Relaxed crystal structures

MgMo2O4 (Fd-3m), relaxed in r2SCANh:
{"group": "Fd-3m", "origin": 2, "cell": {"a": 8.675}, "sites": [["Mg", "8a", 0.125, 0.125, 0.125], ["Mo", "16d", 0.5, 0.5, 0.5], ["O", "32e", 0.2552, 0.2552, 0.2552]]}

ZnMo2O4 (Fd-3m), relaxed in r2SCAN+U:
{"group": "Fd-3m", "origin": 2, "cell": {"a": 8.763}, "sites": [["Zn", "8a", 0.125, 0.125, 0.125], ["Mo", "16d", 0.5, 0.5, 0.5], ["O", "32e", 0.2558, 0.2558, 0.2558]]}

BeMo2O4 (Ima2), relaxed in r2SCAN+U:
{"group": "Ima2", "cell": {"a": 6.01, "b": 8.233, "c": 5.75}, "sites": [["Be", "4b", 0.25, 0.1265, 0], ["Mo", "4a", 0, 0, 0.4954], ["Mo", "4b", 0.25, 0.7374, 0.7728], ["O", "4b", 0.25, 0.0167, 0.2372], ["O", "4b", 0.25, 0.5008, 0.2606], ["O", "8c", 0.0138, 0.2414, 0.0165]]}

BeMo2O4 (Fd-3m), relaxed in r2SCAN+U:
{"group": "Fd-3m", "origin": 2, "cell": {"a": 8.457}, "sites": [["Be", "8a", 0.125, 0.125, 0.125], ["Mo", "16d", 0.5, 0.5, 0.5], ["O", "32e", 0.2455, 0.2455, 0.2455]]}

MnMo2O4 (Fd-3m), relaxed in r2SCAN+U:
{"group": "Fd-3m", "origin": 2, "cell": {"a": 8.889}, "sites": [["Mn", "8a", 0.125, 0.125, 0.125], ["Mo", "16d", 0.5, 0.5, 0.5], ["O", "32e", 0.2591, 0.2591, 0.2591]]}

ZnMo2O4 (Imma), relaxed in r2SCAN+U:
{"group": "Imma", "cell": {"a": 6.165, "b": 12.518, "c": 8.781}, "sites": [["Mo", "4a", 0, 0, 0], ["Mo", "4e", 0, 0.25, 0.9726], ["Mo", "8g", 0.25, 0.1252, 0.25], ["Zn", "8h", 0, 0.1232, 0.6249], ["O", "4e", 0, 0.25, 0.2287], ["O", "4e", 0, 0.25, 0.7428], ["O", "8h", 0, 0.01, 0.2437], ["O", "16j", 0.2369, 0.1243, 0.0073]]}

ZnMo2O4 (Pnma), relaxed in r2SCAN+U:
{"group": "Pnma", "cell": {"a": 10.633, "b": 6.074, "c": 5.209}, "sites": [["Zn", "4c", 0.1047, 0.25, 0.4478], ["Mo", "4a", 0, 0, 0], ["Mo", "4c", 0.2724, 0.25, 0.9941], ["O", "4c", 0.0974, 0.25, 0.8036], ["O", "4c", 0.4373, 0.25, 0.2338], ["O", "8d", 0.1692, 0.0063, 0.2334]]}

ZnMo2O4 (F-43m), no spin, relaxed in r2SCAN+U:
{"group": "F-43m", "cell": {"a": 8.555}, "sites": [["Zn", "4a", 0, 0, 0], ["Zn", "4c", 0.25, 0.25, 0.25], ["Mo", "16e", 0.6091, 0.6091, 0.6091], ["O", "16e", 0.3721, 0.3721, 0.3721], ["O", "16e", 0.8645, 0.8645, 0.8645]]}
